Relaxed point defects in Zn2AlGa3O8 (R-3m)

Each is one defect in a periodic cell, named by the atoms that it adds and removes. Nearby atoms may have rearranged, and its site needn't be the most stable one. Unless it was free, the lattice is the bulk crystal's, which may come from another functional.

Ga in place of one O atom (Al6Ga19O47Zn12, charge -1), loosely relaxed in r2SCAN:
84
Lattice="-2.9309 -1.6922 9.4948 -5.8618 -6.7687 -4.7474 2.9309 -8.4608 4.7474" pbc="T T T"
Ga -4.287 -6.095 -2.491
O -4.577 -9.392 -1.205
O -2.741 -6.579 -1.127
Ga -5.875 -6.751 -0.937
Zn -2.981 -8.433 -0.59
Al -5.861 -10.141 -0.006
Al -2.927 -5.083 0.019
Zn -2.953 -11.911 0.636
O -2.943 -13.789 1.119
O -4.554 -10.928 1.189
O -1.334 -10.931 1.188
Zn -5.875 -6.712 1.216
O -1.601 -5.817 1.242
O -2.927 -3.561 1.222
O -5.856 -8.703 1.278
O -0.014 -3.417 1.323
O -2.943 -8.461 1.378
O -4.152 -5.788 1.36
Ga -0.014 -1.696 2.128
Ga -0.039 -11.859 2.385
Ga -4.388 -9.349 2.394
Ga -1.493 -9.325 2.358
Ga -2.89 -6.758 2.434
Ga -1.471 -4.221 2.397
Ga 1.446 -4.22 2.392
O -0.031 -10.144 3.343
O -5.857 -10.181 3.376
O -7.493 -7.685 3.479
O 1.593 -7.699 3.484
O -2.899 -5.051 3.46
O -1.301 -2.628 3.543
O -4.607 -12.761 3.574
O -1.275 -12.756 3.591
O -2.936 -9.994 3.564
O -4.245 -7.716 3.57
O -1.63 -7.726 3.571
O -0.01 -4.888 3.559
Zn -0.007 -6.76 4.125
Zn -2.945 -11.91 4.164
Zn -5.878 -6.785 4.168
Al -2.944 -8.484 4.757
Zn -5.799 -10.203 5.301
Zn -0.092 -10.204 5.28
Zn -2.939 -5.061 5.391
O -7.465 -9.296 5.663
O 1.57 -9.301 5.662
O -4.238 -9.218 5.947
O -1.651 -9.223 5.943
O -2.944 -6.953 5.944
O -4.594 -4.159 5.929
O -1.298 -4.158 5.931
O -5.899 -12.019 5.963
O -4.665 -14.227 6.069
O -2.947 -11.85 6.132
O -5.847 -6.794 6.105
O -0.039 -6.793 6.079
Ga 1.328 -7.786 6.993
Ga -2.946 -10.156 7.134
Ga -4.365 -7.6 7.149
Ga -1.516 -7.6 7.135
Ga 0.014 -5.095 7.116
Ga -1.479 -2.568 7.101
Ga -4.455 -12.657 7.169
Ga -1.445 -12.657 7.176
O -2.94 -8.474 8.142
O -5.923 -13.516 8.191
O -2.955 -3.21 8.187
O -2.952 -13.368 8.309
O -4.261 -11.088 8.318
O -1.641 -11.09 8.32
O -0.206 -8.267 8.345
O -4.555 -5.979 8.294
O -1.334 -5.98 8.278
Zn 0.024 -10.125 8.872
Zn -2.941 -5.051 8.862
Al -2.961 -11.858 9.498
Al -0.032 -6.76 9.493
Zn -2.945 -8.459 10.088
O -2.964 -10.343 10.67
O -1.362 -7.492 10.704
O -0.017 -10.147 10.82
Ga -1.49 -11.003 11.813
Ga -0.069 -8.439 11.862
Al -0.016 -10.158 14.14

Ga in place of one O atom (Al6Ga19O47Zn12, charge -3), loosely relaxed in r2SCAN:
84
Lattice="-2.9309 -1.6922 9.4948 -5.8618 -6.7687 -4.7474 2.9309 -8.4608 4.7474" pbc="T T T"
Ga -4.436 -5.919 -2.657
O -4.464 -9.615 -1.058
Ga -5.779 -6.748 -1.089
O -2.704 -6.561 -1.046
Zn -3.059 -8.393 -0.603
Al -2.927 -5.062 0.029
Zn -2.961 -11.793 0.565
O -2.947 -13.683 0.831
Zn -5.881 -6.782 1.063
O -1.327 -10.907 1.192
O -4.568 -10.967 1.261
O -5.847 -8.752 1.296
O -1.605 -5.819 1.277
O -2.901 -3.562 1.28
O -2.958 -8.467 1.393
O -4.175 -5.789 1.35
O -0.016 -3.415 1.373
Ga -0.026 -1.691 2.199
Ga -0.004 -11.822 2.412
Ga -4.4 -9.373 2.428
Ga -1.502 -9.322 2.368
Ga -2.923 -6.78 2.433
Ga 1.454 -4.256 2.424
Ga -4.376 -4.21 2.443
Ga -1.473 -4.27 2.457
O -0.008 -10.089 3.334
O -5.889 -10.158 3.413
O -7.477 -7.692 3.398
O 1.582 -7.702 3.401
O -2.949 -5.125 3.483
O -2.937 -10.002 3.582
O -4.257 -7.735 3.592
O -1.642 -7.739 3.587
O -0.001 -4.972 3.58
O -4.685 -12.63 3.668
O -1.175 -12.564 3.699
O -1.381 -2.822 3.673
Zn -5.901 -6.789 4.142
Zn -2.944 -11.985 4.152
Zn 0.009 -6.823 4.154
Al -2.952 -8.499 4.774
Al 0.011 -3.426 4.768
Zn -5.84 -10.19 5.341
Zn -0.064 -10.214 5.287
Zn -2.939 -5.087 5.405
O -7.472 -9.224 5.58
O 1.554 -9.244 5.611
O -1.647 -9.242 5.945
O -4.594 -4.15 5.916
O -4.637 -14.225 6.013
O -5.918 -12.013 5.988
O -4.25 -9.227 5.965
O -2.95 -6.979 5.963
O -1.305 -4.208 5.98
O -2.939 -11.855 6.136
O -0.038 -6.786 6.106
O -5.83 -6.742 6.094
Ga 1.462 -7.648 6.963
Ga -4.444 -12.658 7.144
Ga -2.948 -10.166 7.142
Ga -1.491 -7.626 7.148
Ga -1.479 -2.578 7.092
Ga -4.395 -7.618 7.176
Ga -0.023 -5.085 7.174
O -5.864 -13.563 8.137
O -2.929 -8.488 8.142
O -2.971 -3.216 8.153
O -2.96 -13.362 8.319
O -4.273 -11.084 8.313
O -1.637 -11.09 8.324
O -4.514 -5.969 8.299
O -1.374 -6 8.301
O -0.183 -8.259 8.372
Zn 0.087 -10.106 8.832
Zn -2.934 -5.018 8.913
Al -2.975 -11.846 9.486
Al -0.037 -6.752 9.495
Zn -2.961 -8.443 10.082
O -2.982 -10.33 10.645
O -1.364 -7.492 10.696
O -0.008 -10.156 10.784
Ga -1.49 -10.982 11.768
Ga -0.038 -8.449 11.818
Al -0.039 -10.16 14.083

Ga in place of one O atom (Al6Ga19O47Zn12, charge +2, atomic moments summing to 0.7 μB), loosely relaxed in r2SCAN:
84
Lattice="-2.9309 -1.6922 9.4948 -5.8618 -6.7687 -4.7474 2.9309 -8.4608 4.7474" pbc="T T T"
Ga -4.414 -5.978 -2.321
Ga -2.891 -3.371 -2.336
O -5.913 -6.784 -1.333
O -2.938 -6.602 -1.211
O -4.628 -9.404 -1.141
Zn -2.942 -8.483 -0.628
Al -2.956 -5.091 -0.006
Zn -5.891 -6.733 0.616
Ga -3.965 -11.48 0.783
O -2.916 -13.796 1.229
O -1.229 -10.904 1.201
O -5.903 -8.638 1.203
O -4.25 -5.855 1.207
O -1.641 -5.837 1.192
O -2.959 -3.586 1.182
O -2.943 -8.508 1.332
O -0.051 -3.389 1.375
Ga -2.908 -6.788 2.348
Ga -7.365 -9.259 2.403
Ga -4.42 -9.297 2.384
Ga -1.464 -9.32 2.367
Ga -1.518 -4.239 2.353
Ga 1.423 -4.203 2.36
Ga -0.057 -1.682 2.352
O -5.903 -10.116 3.406
O -0.001 -10.148 3.404
O -2.951 -5.095 3.388
O -1.311 -12.806 3.545
O -4.609 -12.747 3.547
O -2.935 -9.999 3.528
O -4.186 -7.749 3.522
O -1.623 -7.722 3.537
O -1.423 -2.593 3.501
O 1.615 -7.691 3.558
O -7.503 -7.623 3.606
O -0.007 -4.847 3.639
Zn -2.929 -11.87 4.128
Zn -5.707 -6.845 4.095
Zn -0.03 -6.785 4.137
Al -2.911 -8.489 4.74
Al -0.235 -3.236 4.688
Al 2.888 -8.491 4.768
Zn -2.943 -5.084 5.346
Zn -0.031 -10.169 5.358
Zn -5.881 -10.135 5.38
O -4.595 -14.278 5.922
O -5.912 -12.012 5.937
O -4.248 -9.21 5.924
O -1.639 -9.218 5.943
O 1.577 -9.207 5.948
O -2.947 -6.959 5.928
O -7.516 -9.25 5.966
O -4.524 -4.121 5.957
O -1.316 -4.103 5.954
O -2.94 -11.864 6.093
O -5.925 -6.748 6.058
O -0.004 -6.691 6.111
Ga -4.418 -12.659 7.063
Ga -1.482 -12.707 7.109
Ga -2.954 -10.157 7.113
Ga -4.408 -7.628 7.108
Ga -1.501 -7.621 7.113
Ga 1.432 -7.612 7.147
Ga -0.171 -5.052 7.241
O -5.867 -13.52 8.095
O -2.95 -8.47 8.13
O -2.999 -13.394 8.336
O -4.248 -11.101 8.284
O -1.651 -11.118 8.281
O -0.047 -8.248 8.289
O -4.57 -6.039 8.286
O -1.384 -6.017 8.325
O -2.936 -3.181 8.31
Zn -0.1 -10.113 8.889
Zn -2.999 -5.06 8.91
Al -2.907 -11.818 9.5
Al -0.046 -6.764 9.503
Zn -4.781 -14.149 9.693
Zn -2.96 -8.467 10.083
O -2.932 -10.329 10.689
O -1.356 -7.504 10.694
O -0.008 -10.132 10.853
Ga -0.057 -8.45 11.825
Ga -1.485 -10.984 11.878

Ga in place of one O atom (Al6Ga19O47Zn12, charge +4, atomic moments summing to 0.7 μB), loosely relaxed in r2SCAN:
84
Lattice="-2.9309 -1.6922 9.4948 -5.8618 -6.7687 -4.7474 2.9309 -8.4608 4.7474" pbc="T T T"
Ga -4.46 -5.951 -2.314
Ga -2.922 -3.381 -2.315
O -5.906 -6.812 -1.311
O -2.948 -6.486 -1.238
O -4.463 -9.518 -0.981
Zn -2.844 -8.241 -0.724
Al -2.958 -5.04 0.002
Ga -3.246 -10.515 0.33
Zn -5.88 -6.773 0.638
O -1.444 -10.885 1.099
O -2.974 -13.807 1.237
O -5.838 -8.719 1.232
O -4.242 -5.857 1.216
O -1.643 -5.835 1.19
O -2.956 -3.573 1.193
O -2.967 -8.637 1.259
O -0.022 -3.361 1.413
Ga -0.104 -1.658 2.339
Ga -1.439 -9.265 2.432
Ga -2.898 -6.708 2.385
Ga 1.399 -4.255 2.364
Ga -1.51 -4.227 2.362
Ga -4.436 -9.237 2.503
O -5.842 -10.196 3.385
O -0.03 -10.162 3.386
O -2.955 -5.042 3.412
O -1.337 -12.768 3.539
O -2.944 -9.957 3.533
O -4.161 -7.689 3.526
O -1.63 -7.68 3.524
O -1.37 -2.58 3.522
O -4.607 -12.768 3.573
O -7.489 -7.652 3.609
O 1.621 -7.712 3.553
O -0.028 -4.852 3.608
Zn -2.958 -11.842 4.131
Zn -5.692 -6.788 4.059
Zn 0.007 -6.756 4.174
Al -0.229 -3.311 4.691
Al 2.861 -8.522 4.779
Al -2.902 -8.447 4.771
Zn -5.88 -10.169 5.395
Zn -0.052 -10.167 5.356
Zn -2.962 -5.067 5.366
O -4.269 -9.185 5.928
O -1.642 -9.199 5.942
O 1.551 -9.214 5.949
O -2.949 -6.934 5.945
O -4.617 -4.147 5.949
O -4.594 -14.312 6.006
O -5.913 -12.048 5.992
O -7.515 -9.261 5.993
O -5.97 -6.706 6.039
O -1.251 -4.164 5.973
O -2.954 -11.836 6.096
O -0.032 -6.727 6.135
Ga -4.401 -12.669 7.07
Ga -1.486 -12.674 7.112
Ga -2.95 -10.138 7.097
Ga -4.399 -7.575 7.094
Ga -1.506 -7.637 7.151
Ga 1.41 -7.611 7.151
Ga -1.487 -2.552 7.163
Ga -0.163 -5.157 7.258
O -2.982 -8.475 8.143
O -5.866 -13.447 8.3
O -2.993 -13.358 8.316
O -4.294 -11.098 8.305
O -1.67 -11.087 8.286
O -0.041 -8.265 8.329
O -4.571 -6.004 8.291
O -2.931 -3.204 8.312
O -1.389 -6.055 8.382
Zn -0.084 -10.127 8.892
Zn -2.986 -5.07 8.94
Al -2.917 -11.804 9.482
Al -0.038 -6.794 9.538
Zn -4.795 -14.351 9.738
Zn -2.944 -8.466 10.094
O -2.964 -10.347 10.698
O -1.329 -7.543 10.766
O 0.014 -10.196 10.858
Ga -0.042 -8.516 11.846
Ga -1.483 -11.007 11.871

Ga in place of one O atom (Al6Ga19O47Zn12, charge -2, atomic moments summing to 0.8 μB), loosely relaxed in r2SCAN:
84
Lattice="-2.9309 -1.6922 9.4948 -5.8618 -6.7687 -4.7474 2.9309 -8.4608 4.7474" pbc="T T T"
Ga -4.353 -5.996 -2.523
O -4.535 -9.489 -1.159
O -2.729 -6.568 -1.101
Ga -5.852 -6.742 -0.995
Zn -3.015 -8.415 -0.595
Al -2.926 -5.071 0.02
Zn -2.949 -11.853 0.605
O -2.961 -13.733 0.98
Zn -5.878 -6.756 1.14
O -4.56 -10.944 1.217
O -1.323 -10.914 1.187
O -2.913 -3.566 1.247
O -5.852 -8.737 1.297
O -1.602 -5.825 1.251
O -0.02 -3.417 1.347
O -2.95 -8.468 1.383
O -4.162 -5.788 1.353
Ga -0.041 -1.698 2.184
Ga -0.012 -11.833 2.396
Ga -4.396 -9.363 2.412
Ga -1.494 -9.323 2.361
Ga -2.908 -6.772 2.427
Ga -1.469 -4.257 2.423
Ga -4.375 -4.204 2.433
Ga 1.448 -4.235 2.399
O -0.014 -10.112 3.338
O -5.873 -10.176 3.402
O 1.592 -7.703 3.447
O -7.483 -7.693 3.454
O -2.922 -5.094 3.468
O -4.646 -12.699 3.603
O -1.214 -12.643 3.635
O -2.937 -9.999 3.57
O -4.252 -7.725 3.578
O -1.636 -7.732 3.573
O 0 -4.936 3.567
O -1.347 -2.744 3.596
Zn 0.002 -6.795 4.136
Zn -2.945 -11.946 4.157
Zn -5.888 -6.784 4.162
Al 0.004 -3.399 4.75
Al -2.947 -8.491 4.761
Zn -5.831 -10.19 5.332
Zn -0.08 -10.211 5.283
Zn -2.938 -5.077 5.394
O 1.558 -9.279 5.642
O -7.484 -9.277 5.657
O -1.65 -9.23 5.941
O -2.947 -6.967 5.949
O -4.587 -4.15 5.922
O -5.905 -12.017 5.968
O -4.243 -9.223 5.952
O -1.303 -4.182 5.953
O -4.654 -14.225 6.052
O -2.943 -11.85 6.134
O -5.842 -6.766 6.103
O -0.045 -6.785 6.088
Ga 1.388 -7.717 6.967
Ga -2.944 -10.159 7.135
Ga -1.505 -7.611 7.139
Ga -0.008 -5.087 7.141
Ga -1.478 -2.575 7.102
Ga -4.45 -12.656 7.158
Ga -4.38 -7.609 7.155
O -2.936 -8.48 8.139
O -5.899 -13.531 8.167
O -2.96 -3.213 8.175
O -2.953 -13.362 8.314
O -4.266 -11.084 8.314
O -1.634 -11.087 8.32
O -4.53 -5.977 8.294
O -1.356 -5.989 8.287
O -0.195 -8.26 8.351
Zn 0.066 -10.109 8.855
Zn -2.94 -5.039 8.89
Al -2.962 -11.848 9.49
Al -0.03 -6.757 9.491
Zn -2.945 -8.453 10.082
O -2.968 -10.335 10.658
O -1.36 -7.495 10.7
O -0.009 -10.149 10.807
Ga -1.485 -10.989 11.794
Ga -0.051 -8.444 11.849
Al -0.022 -10.163 14.124

Ga in place of one Zn atom (Al6Ga19O48Zn11, charge +1), loosely relaxed in r2SCAN:
84
Lattice="-2.9309 -1.6922 9.4948 -5.8618 -6.7687 -4.7474 2.9309 -8.4608 4.7474" pbc="T T T"
Ga -4.379 -5.919 -2.384
O -5.861 -6.773 -1.276
O -4.554 -9.402 -1.208
O -2.937 -6.588 -1.2
Zn -2.92 -8.466 -0.612
Al -2.927 -5.078 -0.022
Al -0.001 -0.004 0.006
Zn -2.929 -11.845 0.601
Ga -5.86 -6.768 0.588
O -2.929 -13.73 1.218
O -4.563 -10.878 1.183
O -1.304 -10.909 1.195
O -5.861 -8.554 1.162
O -4.315 -5.877 1.166
O -1.653 -5.845 1.185
O -2.952 -3.595 1.19
O -2.934 -8.46 1.347
O 0.003 -3.402 1.343
Ga -4.378 -9.308 2.379
Ga -1.458 -9.31 2.373
Ga -2.919 -6.784 2.381
Ga -1.469 -4.242 2.36
Ga 0.004 -1.714 2.359
O 0.003 -10.159 3.397
O -5.861 -10.131 3.373
O -2.947 -5.087 3.371
O -4.551 -12.78 3.542
O -1.312 -12.794 3.548
O -2.927 -9.967 3.548
O -4.238 -7.706 3.541
O -1.622 -7.711 3.548
O 0.002 -4.897 3.535
O -1.305 -2.63 3.539
O -7.485 -7.706 3.553
O 1.629 -7.71 3.56
Zn -2.927 -11.833 4.137
Zn -0.001 -6.772 4.138
Zn -5.858 -6.767 4.152
Al -2.926 -8.461 4.747
Al 0 -3.392 4.722
Zn -5.856 -10.157 5.344
Zn -2.929 -5.073 5.34
Zn 0 -10.162 5.353
O -4.475 -14.334 5.913
O -5.838 -12.049 5.934
O -4.235 -9.216 5.94
O -1.621 -9.215 5.945
O -2.927 -6.949 5.936
O -4.552 -4.135 5.942
O -1.299 -4.104 5.93
O -7.489 -9.217 5.963
O 1.632 -9.216 5.97
O -2.93 -11.851 6.096
O -5.858 -6.768 6.099
O 0 -6.756 6.094
Ga -4.388 -12.673 7.132
Ga -1.474 -12.675 7.132
Ga -2.929 -10.148 7.119
Ga -4.39 -7.614 7.114
Ga -1.467 -7.61 7.113
Ga 1.453 -7.605 7.109
Ga -5.858 -5.076 7.118
Ga -0.002 -5.067 7.11
Ga -1.481 -2.538 7.131
O -5.843 -13.547 8.125
O -2.928 -8.455 8.138
O -2.931 -13.355 8.292
O -4.23 -11.088 8.299
O -1.626 -11.086 8.299
O 0.011 -8.273 8.294
O -4.557 -6.018 8.294
O -1.299 -6.007 8.288
O -2.931 -3.199 8.305
Zn -0.007 -10.153 8.886
Zn -2.932 -5.081 8.877
Al -2.928 -11.842 9.498
Al 0 -6.764 9.473
Zn -2.929 -8.463 10.094
O -2.927 -10.335 10.695
O -1.273 -7.536 10.68
O 0.008 -10.147 10.849
Ga -1.467 -11.002 11.871
Ga -0.007 -8.472 11.88
Ga -1.457 -5.934 11.854

Al in place of one O atom (Al7Ga18O47Zn12, charge +1), loosely relaxed in r2SCAN:
84
Lattice="-2.9309 -1.6922 9.4948 -5.8618 -6.7687 -4.7474 2.9309 -8.4608 4.7474" pbc="T T T"
Ga -4.326 -5.916 -2.447
Ga -4.401 -10.986 -2.328
O -2.963 -6.59 -1.22
O -4.515 -9.544 -0.908
Al -5.846 -8.207 -0.66
Zn -2.876 -8.46 -0.578
Al -2.91 -5.041 0.014
Zn -2.905 -11.842 0.62
O -5.857 -8.745 1.119
O -1.308 -10.885 1.191
O -1.637 -5.814 1.198
O -4.21 -5.73 1.217
O -2.892 -3.508 1.223
O -2.925 -13.727 1.282
O -4.539 -11.025 1.304
O 0 -3.458 1.296
O -2.936 -8.438 1.362
Ga 0.045 -1.633 1.817
Ga -4.393 -9.299 2.352
Ga -1.465 -9.28 2.364
Ga -2.945 -6.743 2.377
Ga -1.465 -4.213 2.4
Ga -5.857 -11.873 2.475
O -5.855 -10.124 3.374
O -0.006 -10.139 3.371
O -2.925 -5.056 3.407
O -1.312 -12.787 3.546
O -2.932 -9.943 3.541
O -4.241 -7.697 3.535
O -7.483 -7.636 3.462
O 1.636 -7.644 3.486
O -0.007 -4.972 3.534
O -4.543 -12.803 3.61
O -1.635 -7.697 3.551
O -1.324 -2.752 3.808
Zn -2.918 -11.778 4.124
Zn -5.855 -6.743 4.097
Zn -0.004 -6.844 4.168
Al -2.936 -8.438 4.737
Al -0.003 -3.728 4.872
Zn -2.94 -14.495 4.988
Zn -5.793 -10.135 5.312
Zn -0.044 -10.131 5.313
Zn -2.962 -5.083 5.354
O 1.557 -9.068 5.733
O -7.379 -9.046 5.687
O -4.222 -9.192 5.943
O -1.634 -9.199 5.942
O -2.927 -6.945 5.946
O -4.556 -4.113 5.94
O -4.589 -14.18 5.968
O -5.909 -11.964 5.99
O -1.324 -4.249 6.045
O -2.932 -11.831 6.089
O -0.005 -6.764 6.124
O -5.833 -6.726 6.073
Ga -5.851 -15.191 7.066
Ga -1.452 -12.646 7.148
Ga -2.931 -10.131 7.115
Ga -4.386 -7.597 7.107
Ga -1.468 -7.615 7.12
Ga 1.433 -7.634 7.108
Ga -1.464 -2.533 7.096
Ga -4.413 -12.646 7.158
O -2.935 -8.443 8.143
O -5.869 -13.524 8.167
O -2.93 -13.317 8.304
O -4.223 -11.062 8.298
O -1.636 -11.063 8.293
O 0.024 -8.295 8.3
O -4.575 -6.009 8.286
O -1.302 -6.036 8.333
O -2.929 -3.176 8.285
Zn -2.94 -5.086 8.799
Zn -0.042 -10.169 8.911
Al -5.852 -16.784 9.376
Al -2.928 -11.824 9.498
Al -0.032 -6.744 9.533
Zn -2.938 -8.43 10.108
O -2.934 -10.314 10.684
O -1.309 -7.5 10.693
O 0.005 -10.147 10.844
Ga -2.933 -13.515 11.848
Ga -1.469 -10.976 11.855

Al in place of one O atom (Al7Ga18O47Zn12, charge +3), loosely relaxed in r2SCAN:
84
Lattice="-2.9309 -1.6922 9.4948 -5.8618 -6.7687 -4.7474 2.9309 -8.4608 4.7474" pbc="T T T"
Ga -4.462 -5.954 -2.311
Ga -2.901 -3.386 -2.314
O -5.905 -6.814 -1.302
O -2.938 -6.475 -1.25
O -4.406 -9.54 -0.925
Zn -2.824 -8.231 -0.743
Al -2.944 -5.037 0.006
Al -3.263 -10.482 0.342
Zn -5.907 -6.777 0.656
O -1.522 -10.85 1.05
O -2.973 -13.806 1.249
O -5.918 -8.666 1.244
O -2.916 -8.62 1.215
O -4.252 -5.852 1.19
O -1.648 -5.84 1.185
O -2.945 -3.571 1.2
O -0.017 -3.36 1.419
Ga -2.933 -6.775 2.338
Ga -0.123 -1.661 2.348
Ga -4.433 -9.461 2.393
Ga -1.453 -9.269 2.418
Ga -1.506 -4.249 2.386
Ga 1.404 -4.237 2.4
O -5.919 -10.17 3.442
O -0.035 -10.166 3.376
O -4.182 -7.796 3.449
O -2.973 -5.084 3.397
O -1.317 -12.766 3.533
O -1.635 -7.681 3.515
O -4.586 -12.782 3.601
O -2.897 -9.971 3.566
O 1.602 -7.7 3.563
O -7.52 -7.622 3.631
O -0.039 -4.853 3.608
O -1.334 -2.601 3.552
Zn -5.666 -6.839 4.021
Zn -2.943 -11.845 4.133
Zn -0.015 -6.75 4.176
Al -2.922 -8.466 4.738
Al 2.847 -8.512 4.787
Al -0.174 -3.324 4.765
Zn -5.887 -10.164 5.401
Zn -0.061 -10.166 5.352
Zn -2.964 -5.063 5.354
O -4.268 -9.189 5.933
O -1.641 -9.186 5.944
O -2.962 -6.939 5.918
O -4.638 -4.147 5.942
O -4.617 -14.293 6.028
O -5.917 -12.039 6.012
O -7.529 -9.261 6.009
O 1.54 -9.212 5.958
O -5.968 -6.7 6.025
O -1.305 -4.15 5.98
O -2.943 -11.844 6.102
O -0.021 -6.738 6.132
Ga -4.407 -12.66 7.086
Ga -1.483 -12.69 7.114
Ga -2.932 -10.132 7.094
Ga -4.388 -7.578 7.085
Ga -1.495 -7.6 7.139
Ga 1.413 -7.604 7.167
Ga -0.042 -5.096 7.185
Ga -1.501 -2.543 7.176
O -2.964 -8.457 8.141
O -2.997 -13.374 8.321
O -4.264 -11.076 8.283
O -1.65 -11.093 8.289
O -0.041 -8.263 8.339
O -4.552 -6.005 8.29
O -1.343 -6.021 8.343
O -2.962 -3.192 8.325
O -5.885 -13.391 8.376
Zn -0.054 -10.13 8.901
Zn -2.941 -5.072 8.93
Al -2.93 -11.801 9.475
Al -0.045 -6.767 9.531
Zn -4.772 -14.35 9.744
Zn -2.943 -8.462 10.095
O -2.957 -10.346 10.693
O -1.339 -7.517 10.776
O -0.014 -10.179 10.869
Ga -1.492 -10.997 11.873
Ga -0.062 -8.502 11.858

Al in place of one O atom (Al7Ga18O47Zn12, charge +5), loosely relaxed in r2SCAN:
84
Lattice="-2.9309 -1.6922 9.4948 -5.8618 -6.7687 -4.7474 2.9309 -8.4608 4.7474" pbc="T T T"
Ga -5.851 -8.444 -2.412
Ga -4.36 -5.956 -2.319
O -5.859 -6.757 -1.37
O -4.584 -9.411 -1.194
O -2.941 -6.588 -1.176
Zn -2.931 -8.467 -0.595
Al -2.976 -5.07 -0.01
Zn -5.835 -6.762 0.595
O -3.053 -13.647 1.018
O -5.784 -8.729 1.181
O -4.256 -5.815 1.241
O -1.644 -5.781 1.212
O -3.019 -3.532 1.156
O -1.248 -10.815 1.256
O -2.974 -8.485 1.36
O -0.01 -3.419 1.385
Ga -1.588 -4.121 2.226
Ga -2.935 -6.756 2.323
Ga -4.394 -14.412 2.414
Ga -1.462 -9.269 2.399
Ga 0.007 -11.785 2.465
Ga -4.386 -9.159 2.486
O -5.79 -10.187 3.342
O 0.002 -10.098 3.431
O -2.824 -5.066 3.447
O -4.578 -12.787 3.54
O -1.338 -12.794 3.53
O -2.966 -9.964 3.541
O -7.448 -7.73 3.524
O -1.694 -7.714 3.544
O -1.361 -2.636 3.48
O 1.672 -7.679 3.559
O -4.208 -7.649 3.588
O 0.276 -4.958 3.868
Zn -2.929 -11.835 4.134
Zn -5.8 -6.813 4.113
Zn -1.14 -6.221 4.505
Al 1.472 -6.221 4.546
Al -0.132 -3.251 4.631
Al -5.858 -13.552 4.775
Al -2.934 -8.48 4.77
Zn -5.834 -10.147 5.373
Zn -0.029 -10.084 5.362
Zn -3.076 -4.964 5.429
O -7.472 -9.187 5.938
O -4.253 -9.154 5.944
O 1.643 -9.192 5.939
O -2.834 -6.883 5.943
O 0.258 -6.53 5.933
O -1.187 -4.189 5.915
O -4.536 -14.282 5.957
O -5.86 -12.035 5.974
O -1.64 -9.169 5.983
O -4.595 -4.078 5.983
O -2.941 -11.821 6.09
O -5.939 -6.711 6.083
Ga -7.315 -12.669 7.098
Ga -4.364 -12.651 7.077
Ga -1.505 -12.672 7.12
Ga -2.977 -10.153 7.126
Ga -4.43 -7.602 7.142
Ga -1.453 -2.563 7.109
Ga -1.568 -7.697 7.247
Ga -0.113 -5.127 7.28
O -3.008 -8.479 8.181
O -5.993 -13.698 8.286
O -3.009 -13.361 8.346
O -4.271 -11.114 8.294
O -1.655 -11.105 8.293
O -0.016 -8.259 8.262
O -1.347 -6.067 8.318
O -4.578 -6.016 8.295
O -2.904 -3.228 8.269
Zn -0.068 -10.148 8.86
Zn -2.983 -5.089 8.904
Al -2.933 -11.753 9.523
Al -2.886 -1.791 9.462
Zn -4.811 -13.945 9.823
Zn -2.953 -8.426 10.147
O -2.932 -10.28 10.717
O -1.286 -7.519 10.719
O 0.032 -10.204 10.82
Ga 0.064 -8.525 11.756
Ga -1.501 -10.959 11.884

Al in place of one O atom (Al7Ga18O47Zn12, charge -1), loosely relaxed in r2SCAN:
84
Lattice="-2.9309 -1.6922 9.4948 -5.8618 -6.7687 -4.7474 2.9309 -8.4608 4.7474" pbc="T T T"
Ga -5.525 -8.303 -2.627
Ga -2.967 -3.444 -2.362
Ga -4.428 -6.111 -2.292
O -4.534 -9.428 -1.162
O -2.815 -6.592 -1.108
Zn -2.958 -8.458 -0.559
Al -5.827 -10.094 0.028
Al -2.897 -5.077 0.034
Zn -2.926 -11.832 0.605
Zn -5.699 -6.718 0.618
O -2.82 -13.727 1.018
O -4.534 -10.939 1.201
O -1.321 -10.929 1.222
O -2.954 -3.548 1.227
O -5.764 -8.693 1.277
O -4.156 -5.828 1.284
O -1.595 -5.783 1.261
O -2.896 -8.453 1.4
O -0.003 -3.316 1.381
Ga -7.276 -9.294 2.326
Ga -4.349 -9.335 2.412
Ga -1.458 -9.32 2.392
Ga -2.876 -6.749 2.443
Ga 1.433 -4.208 2.417
Ga -1.485 -4.111 2.389
O -5.831 -10.165 3.358
O -0.018 -10.189 3.372
O -7.468 -7.666 3.422
O -2.92 -5.012 3.438
O 1.611 -7.682 3.481
O -1.322 -12.852 3.582
O -4.66 -12.681 3.616
O -2.896 -9.987 3.592
O -4.195 -7.702 3.601
O -1.593 -7.711 3.581
O -0.083 -4.796 3.572
O -1.382 -2.39 3.633
Zn -2.969 -11.921 4.149
Zn 0.004 -6.7 4.074
Zn -5.872 -6.826 4.192
Al -8.695 -8.48 4.57
Al -5.911 -13.477 4.797
Al -2.892 -8.461 4.781
Zn -5.703 -10.215 5.27
Zn 0.029 -10.149 5.331
Zn -2.921 -5.092 5.397
O -7.306 -9.231 5.524
O 1.749 -9.336 5.557
O -4.583 -4.172 5.93
O -1.292 -4.127 5.913
O -4.667 -14.19 6.028
O -5.922 -11.984 5.991
O -4.189 -9.216 5.953
O -1.587 -9.228 5.989
O -2.909 -6.965 5.986
O -0.071 -6.734 6.042
O -2.959 -11.864 6.116
O -5.864 -6.822 6.152
Ga 1.52 -7.566 6.682
Ga -1.511 -12.734 7.138
Ga -2.972 -10.174 7.122
Ga -0.006 -5.071 7.128
Ga -4.453 -12.687 7.162
Ga -1.439 -7.659 7.189
Ga -4.382 -7.612 7.151
O -2.885 -3.24 8.136
O -5.927 -13.519 8.184
O -2.943 -8.497 8.158
O -2.976 -13.405 8.322
O -1.751 -11.179 8.285
O -4.28 -11.112 8.322
O -4.556 -5.993 8.329
O -1.34 -6.039 8.3
Al 1.619 -8.915 8.514
O -0.213 -8.415 8.608
Zn -2.936 -5.039 8.903
Zn -0.31 -10.366 9.057
Al -2.998 -11.907 9.511
Zn -2.947 -8.458 10.115
O -2.936 -10.359 10.679
O -1.404 -7.455 10.754
O -0.018 -10.154 10.881
Ga -0.036 -8.413 11.842
Ga -1.48 -11.035 11.872
